Relaxed crystal structures

BaPd(IO3)4 (P1), relaxed in r2SCAN:
{"group": "P1", "cell": {"a": 5.837, "b": 7.374, "c": 8.109, "alpha": 105.35, "beta": 94.37, "gamma": 112.69}, "sites": [["Ba", "1a", 0, 0, 0], ["Pd", "1a", 0.2182, 0.9973, 0.4745], ["I", "1a", 0.3001, 0.6924, 0.6896], ["I", "1a", 0.3067, 0.6429, 0.1739], ["I", "1a", 0.6103, 0.3439, 0.8479], ["I", "1a", 0.6817, 0.3077, 0.3425], ["O", "1a", 0.0318, 0.3951, 0.0942], ["O", "1a", 0.0792, 0.7803, 0.5923], ["O", "1a", 0.1103, 0.7892, 0.2353], ["O", "1a", 0.168, 0.6964, 0.8859], ["O", "1a", 0.291, 0.2103, 0.7065], ["O", "1a", 0.3395, 0.213, 0.3527], ["O", "1a", 0.4234, 0.6435, 0.3864], ["O", "1a", 0.4824, 0.3107, 0.0417], ["O", "1a", 0.5754, 0.9394, 0.7741], ["O", "1a", 0.6296, 0.6015, 0.8779], ["O", "1a", 0.6871, 0.0637, 0.2281], ["O", "1a", 0.8114, 0.3389, 0.5636]]}

Ba2O(O2) (P-6m2), relaxed in r2SCAN:
{"group": "P-6m2", "cell": {"a": 4.387, "c": 5.876}, "sites": [["Ba", "1a", 0, 0, 0], ["Ba", "1d", "1/3", "2/3", 0.5], ["O", "1b", 0, 0, 0.5], ["O", "2i", "2/3", "1/3", 0.1285]]}

BaO (P4/nmm), relaxed in r2SCAN:
{"group": "P4/nmm", "origin": 1, "cell": {"a": 4.704, "c": 3.336}, "sites": [["Ba", "2a", 0, 0, 0], ["O", "2c", 0, 0.5, 0.4436]]}

BaO2 (P63/mmc), relaxed in r2SCAN:
{"group": "P6_3/mmc", "cell": {"a": 4.094, "c": 8.048}, "sites": [["Ba", "2c", "1/3", "2/3", 0.25], ["O", "4e", 0, 0, 0.0918]]}
